Relaxed surfaces of PbSb2Te4 (R-3m)

Miller indices refer to the conventional cell with roughly a = 4.3 Å, c = 41.7 Å. A slab's termination, or an adsorbate's site, needn't be the most stable one. Unless it was free, the lattice is the bulk crystal's, which may come from another functional.

A (0001) slab (1 Pb, 2 Sb and 4 Te atoms), relaxed in r2SCAN+rVV10:
7
Lattice="4.3629 0 0 -2.1815 3.7784 0 0 0 25.5844" pbc="T T F"
Te 0 0 7.221
Sb 0 2.519 8.85
Te 2.181 1.259 10.807
Pb 0 0 12.792
Te 0 2.519 14.777
Sb 2.181 1.259 16.734
Te 0 0 18.363

A (0001) slab (2 Pb, 4 Sb and 8 Te atoms), relaxed in r2SCAN+rVV10 with the first 8 atoms held:
14
Lattice="4.3629 0 0 -2.1815 3.7784 0 0 0 39.6845" pbc="T T F"
Pb 0 0 12.792
Te 0 2.519 14.784
Sb 2.181 1.259 16.733
Te 0 0 18.374
Te 0 2.519 21.31
Sb 2.181 1.259 22.951
Te 0 0 24.901
Pb 0 2.519 26.892
Te 0 0 7.224
Sb 0 2.519 8.852
Te 2.181 1.259 10.811
Te 2.181 1.259 28.874
Sb 0 0 30.833
Te 0 2.519 32.461
